Relaxed surfaces of MoB2O6 (P-1)

Miller indices refer to the conventional cell with roughly a = 7.7 Å, b = 7.9 Å, c = 8.3 Å, alpha = 91.0°, beta = 93.3°, gamma = 90.4°. A slab's termination, or an adsorbate's site, needn't be the most stable one. Unless it was free, the lattice is the bulk crystal's, which may come from another functional.

A (010) slab (16 B, 8 Mo and 48 O atoms), relaxed in r2SCAN:
72
Lattice="7.6888 0 0 0.469 8.3166 0 0 0 30.2851" pbc="T T F"
O 2.255 4.25 7.121
Mo 2.262 4.277 8.784
O 7.72 4.281 8.9
O 5.731 2.454 9.075
O 1.953 6.128 9.08
O 5.731 6.127 9.062
O 5.288 0.157 9.247
O 1.949 2.437 9.15
O 3.989 4.287 9.19
O 1.563 0.134 9.3
Mo 6.079 4.29 9.467
B 5.393 1.382 9.849
B 2.287 7.212 9.823
B 6.02 7.247 9.789
B 1.626 1.36 9.908
O 2.917 7.064 11.038
O 6.615 7.116 11.019
O 1.326 1.504 11.239
O 5.144 1.572 11.185
O 1.811 4.342 11.209
O 6.211 4.291 11.155
B 1.971 1.389 12.449
B 5.719 1.415 12.423
B 2.643 7.259 12.37
B 6.342 7.273 12.353
Mo 1.872 4.355 12.91
O 2.299 0.169 12.965
O 5.953 0.18 12.959
O 4.068 4.348 12.951
O 2.261 6.211 13.146
O 6.024 6.201 13.123
O 2.243 2.5 13.183
O 6.025 2.5 13.183
Mo 5.729 4.354 13.446
O 7.877 4.365 13.361
O 2.324 4.375 15.128
O 5.65 4.377 15.157
Mo 2.245 4.399 16.839
O 7.786 4.388 16.925
O 5.712 2.541 17.139
O 1.949 6.252 17.102
O 5.731 6.252 17.103
O 1.95 2.551 17.162
O 1.551 0.256 17.326
O 5.205 0.267 17.32
O 3.906 4.405 17.334
Mo 6.101 4.397 17.375
B 6.002 7.363 17.836
B 1.631 1.479 17.932
B 5.331 1.493 17.916
B 2.254 7.337 17.862
O 6.648 7.249 19.046
O 6.162 4.41 19.076
O 1.762 4.461 19.13
O 2.83 7.181 19.1
O 5.056 1.688 19.247
O 1.359 1.637 19.266
B 2.581 7.371 20.436
B 6.348 7.392 20.377
B 1.954 1.505 20.497
B 5.686 1.54 20.462
Mo 1.894 4.462 20.818
O 2.217 0.279 21.038
O 5.941 0.301 20.985
O 3.985 4.465 21.096
O 6.024 6.315 21.135
O 2.242 2.625 21.223
O 6.021 2.624 21.205
O 2.242 6.298 21.21
O 0.253 4.471 21.385
Mo 5.712 4.476 21.501
O 5.718 4.502 23.164

A (100) slab (16 B, 8 Mo and 48 O atoms), relaxed in r2SCAN:
72
Lattice="7.8564 0 0 -0.1501 8.3285 0 0 0 29.8211" pbc="T T F"
O 1.638 3.91 7.122
O 7.694 6.575 8.426
B 6.349 6.7 8.574
O 5.712 7.919 8.591
O 5.664 1.951 8.728
O 3.801 3.74 8.739
Mo 2.039 3.785 8.739
O 5.591 5.556 8.666
B 6.379 0.804 8.97
O 1.741 1.928 8.994
B 1.062 6.707 9.024
O 7.56 3.801 9.175
B 1.054 0.808 9.312
Mo 5.837 3.771 9.29
O 1.817 5.604 9.26
O 1.571 7.938 9.341
O 7.576 0.88 9.633
O 1.986 3.637 11.018
O 5.56 3.806 10.979
O -0.06 6.509 12.345
O 5.781 1.791 12.71
Mo 1.636 3.617 12.698
O 7.768 3.618 12.725
B 6.482 6.59 12.714
O 5.82 7.788 12.715
B 6.503 0.681 13.022
O 5.786 5.472 13.045
B 1.165 6.58 12.969
O 1.911 1.763 13.057
O 1.912 5.458 13.125
O 3.804 3.604 13.172
Mo 5.53 3.603 13.205
B 1.183 0.663 13.37
O 1.668 7.778 13.387
O 7.705 0.789 13.677
O 5.914 3.454 14.869
O 1.612 3.573 14.952
O 7.677 6.237 16.144
O 5.708 7.576 16.434
B 6.343 6.363 16.451
Mo 1.996 3.423 16.616
O 3.722 3.422 16.649
O 5.614 1.568 16.696
O 1.74 1.555 16.776
O 5.615 5.263 16.764
B 1.023 6.345 16.799
B 6.361 0.446 16.852
B 1.044 0.436 17.108
Mo 5.89 3.409 17.123
O 7.615 3.408 17.097
O 1.745 5.236 17.111
O 1.556 7.566 17.106
O 7.586 0.518 17.476
O 1.966 3.22 18.842
O 5.54 3.389 18.803
O -0.05 6.146 20.188
Mo 1.689 3.255 20.531
B 6.472 6.218 20.509
O 5.805 7.417 20.48
O 5.709 1.423 20.562
O -0.034 3.225 20.646
B 6.464 0.319 20.797
O 5.785 5.098 20.827
B 1.147 6.223 20.851
Mo 5.487 3.241 21.082
O 3.725 3.286 21.082
O 1.862 5.075 21.093
B 1.177 0.326 21.247
O 1.935 1.47 21.156
O 1.664 7.436 21.23
O 7.689 0.451 21.395
O 5.888 3.116 22.699

A (001) slab (32 B, 16 Mo and 96 O atoms), relaxed in r2SCAN with the first 72 atoms held:
144
Lattice="7.6888 0 0 -0.1228 15.7122 0 0 0 31.2249" pbc="T T F"
O 5.094 1.714 11.897
O 1.407 1.806 11.905
O 1.023 5.648 11.917
O 4.911 5.608 11.912
O 5.033 9.57 11.897
O 1.345 9.662 11.905
O 0.962 13.504 11.917
O 4.85 13.464 11.912
Mo 0.982 1.54 13.744
O 6.992 1.982 13.697
O 4.729 3.695 13.749
O 3.039 5.923 13.718
O 0.854 7.682 13.734
Mo 0.92 9.396 13.744
O 6.931 9.838 13.697
O 4.668 11.552 13.749
O 2.978 13.779 13.718
O 0.793 15.538 13.734
O 3.181 1.472 13.799
Mo 4.832 1.977 13.755
O 1.492 3.699 13.768
Mo 1.388 5.418 13.761
O 6.917 5.413 13.82
Mo 5.239 5.855 13.773
O 5.305 7.569 13.782
O 3.12 9.328 13.799
Mo 4.771 9.833 13.755
O 1.43 11.556 13.768
Mo 1.327 13.274 13.761
O 6.856 13.269 13.82
Mo 5.178 13.711 13.773
O 5.244 15.425 13.782
O 5.197 1.747 15.599
O 1.309 1.787 15.605
O 4.814 5.589 15.612
O 1.126 5.681 15.62
O 1.248 9.643 15.605
O 5.136 9.603 15.599
O 4.753 13.445 15.612
O 1.065 13.537 15.62
O 4.149 7.66 16.536
O 4.087 15.516 16.536
O 0.357 7.692 16.609
O 0.295 15.548 16.609
B 1.066 1.046 16.716
B 4.854 1.009 16.687
B 4.435 6.326 16.688
B 0.714 6.373 16.712
B 1.004 8.902 16.716
B 4.792 8.865 16.687
B 0.653 14.229 16.712
B 4.373 14.182 16.688
O 1.419 1.547 17.935
O 5.115 1.528 17.924
O 0.636 5.713 17.908
O 4.332 5.694 17.897
O 1.358 9.403 17.935
O 5.054 9.384 17.924
O 0.575 13.569 17.908
O 4.271 13.55 17.897
B 1.317 0.915 19.144
B 5.037 0.868 19.12
B 0.898 6.232 19.145
B 4.686 6.195 19.116
B 4.976 8.724 19.12
B 1.255 8.771 19.144
B 0.836 14.089 19.145
B 4.624 14.051 19.116
O 5.333 7.406 19.223
O 5.272 15.262 19.223
O 1.542 7.437 19.296
O 1.48 15.293 19.296
O 2.965 0.853 7.866
O 6.758 6.136 7.884
O 2.903 8.709 7.866
O 6.698 13.992 7.884
O 4.929 7.576 7.983
O 0.798 7.72 7.952
O 4.869 15.431 7.983
O 0.738 15.576 7.952
B 4.118 0.595 8.546
B 1.743 0.77 8.458
B 5.57 6.48 8.455
B 0.176 6.652 8.504
B 4.055 8.452 8.546
B 1.68 8.627 8.458
B 5.51 14.336 8.455
B 0.115 14.507 8.504
O 5.068 5.769 9.54
O 5.008 13.625 9.54
O 1.411 1.542 9.553
O 1.348 9.398 9.553
O 0.547 6.077 9.694
O 0.488 13.932 9.694
O 4.342 1.202 9.756
O 4.279 9.058 9.757
B 5.111 0.869 10.841
B 1.617 1.05 10.801
B 5.245 6.284 10.784
B 1.184 6.452 10.839
B 5.049 8.725 10.841
B 1.555 8.906 10.801
B 5.184 14.14 10.784
B 1.124 14.308 10.839
O 5.781 7.567 10.907
O 5.72 15.423 10.907
O 1.954 7.583 10.956
O 1.893 15.439 10.956
O 4.628 5.274 20.135
O 0.756 9.593 20.13
O 4.535 1.531 20.193
O 0.786 1.629 20.158
O 0.553 13.34 20.24
O 4.386 13.296 20.202
O 0.66 5.544 20.295
O 4.527 9.333 20.257
O 6.386 2.581 21.618
O 6.465 12.294 21.692
Mo 0.373 2.144 21.905
Mo 4.803 5.526 21.933
Mo 0.436 9.335 21.909
Mo 4.801 12.755 21.946
O 2.574 1.881 22.001
Mo 4.301 2.074 21.993
O 4.741 7.277 21.996
O 0.446 7.583 22.004
Mo 0.874 12.806 22.031
O 2.59 13.046 22.026
O 6.424 9.558 22.063
O 6.491 5.346 22.222
O 2.737 5.787 22.19
Mo 0.988 5.615 22.344
O 2.489 9.02 22.26
Mo 4.238 9.254 22.306
O 4.196 11.111 22.549
O 0.936 3.76 22.62
O 4.309 3.857 22.67
O 0.91 10.998 22.666
O 0.254 0.931 23.044
O 4.819 0.991 23.148
O 4.905 13.923 23.134
O 0.349 13.861 23.211
O 0.732 6.07 23.945
O 4.632 8.87 23.897
